Relaxed point defects in SnO (Pmn21)

Each is one defect in a periodic cell, named by the atoms that it adds and removes. Nearby atoms may have rearranged, and its site needn't be the most stable one. Unless it was free, the lattice is the bulk crystal's, which may come from another functional.

H in place of one Sn atom (HO24Sn23, charge -1), loosely relaxed in r2SCAN+rVV10:
48
Lattice="0 5.7569 -8.0022 0 5.7569 8.0022 9.9098 0 0" pbc="T T T"
O 3.354 5.132 -7.129
Sn 5.082 4.479 -6.074
Sn 8.366 4.51 -6.138
Sn 1.696 4.427 -5.983
O 5.014 6.397 -5.17
O 8.309 6.401 -5.163
O 1.727 6.385 -5.137
Sn 0.051 7.125 -4.067
Sn 3.367 7.106 -4.019
Sn 6.665 7.129 -4.041
O 0.037 5.232 -3.108
O 3.346 5.209 -3.079
O 6.628 5.234 -3.093
Sn 1.671 4.487 -1.958
Sn 8.289 4.5 -1.985
Sn 4.995 4.497 -1.949
O 1.647 6.413 -1.073
O 8.254 6.414 -1.066
O 4.96 6.417 -1.048
Sn 6.672 1.423 -0.171
Sn 3.204 1.301 0.016
Sn 3.293 7.124 0.075
Sn 9.904 7.127 0.073
Sn 6.609 7.151 0.075
O 6.702 10.993 0.72
O 0.141 10.865 0.805
O 3.257 5.186 0.912
O 6.586 5.243 0.992
O 9.866 5.192 0.952
Sn 1.617 4.498 2.082
Sn 4.916 4.512 2.099
Sn 8.221 4.519 2.139
O 1.582 6.43 2.92
O 4.835 6.459 2.888
O 8.209 6.452 3.017
Sn 3.228 7.134 4.054
Sn 6.538 7.109 4.177
Sn 9.854 7.11 4.196
O 6.404 5.031 4.696
O 9.854 5.086 4.824
O 3.195 5.148 4.864
Sn 1.567 4.289 5.921
Sn 4.844 4.45 6.017
Sn 8.118 4.521 5.973
O 7.913 6.532 6.324
O 4.872 6.417 6.825
O 1.545 6.163 6.976
H 0.877 5.939 7.741

H in place of one Sn atom (HO24Sn23, charge +1), loosely relaxed in r2SCAN+rVV10:
48
Lattice="0 5.7569 -8.0022 0 5.7569 8.0022 9.9098 0 0" pbc="T T T"
O 6.726 5.158 -7.108
Sn 8.443 4.532 -6.101
Sn 1.825 4.371 -5.86
Sn 5.097 4.454 -5.937
O 8.402 6.444 -5.263
O 1.79 6.405 -5.226
O 5.043 6.457 -5.212
Sn 0.127 7.119 -4.084
Sn 6.728 7.128 -4.052
Sn 3.404 7.124 -4
O 6.699 5.164 -3.258
O 0.086 5.168 -3.226
O 3.384 5.15 -3.213
Sn 5.046 4.463 -2.059
Sn 8.339 4.454 -2.074
Sn 1.717 4.448 -2.043
Sn 1.508 10.061 -1.947
O 1.699 6.389 -1.193
O 5.003 6.414 -1.218
O 8.289 6.381 -1.191
O 4.996 0.748 -0.838
H 9.161 0.789 -0.785
Sn 0.034 7.09 -0.05
Sn 6.643 7.127 -0.058
Sn 3.343 7.1 -0.048
Sn 3.085 1.214 0.119
Sn 6.695 1.432 0.19
O 0.412 10.729 0.608
O 3.313 5.171 0.823
O 0.005 5.171 0.861
O 6.583 5.232 0.889
O 3.386 10.799 0.902
Sn 1.658 4.443 1.963
Sn 4.941 4.441 1.973
Sn 8.244 4.473 1.993
O 8.212 6.372 2.925
O 1.648 6.305 2.952
O 4.844 6.266 3.027
Sn 6.537 7.11 4.031
Sn 9.875 7.056 4.04
Sn 3.23 7.193 4.042
O 9.843 5.146 4.932
O 6.52 5.258 5.03
O 3.073 5.576 5.443
Sn 8.159 4.426 6.02
Sn 4.859 4.622 6.251
O 8.242 6.401 6.897
O 0.969 5.878 7.56
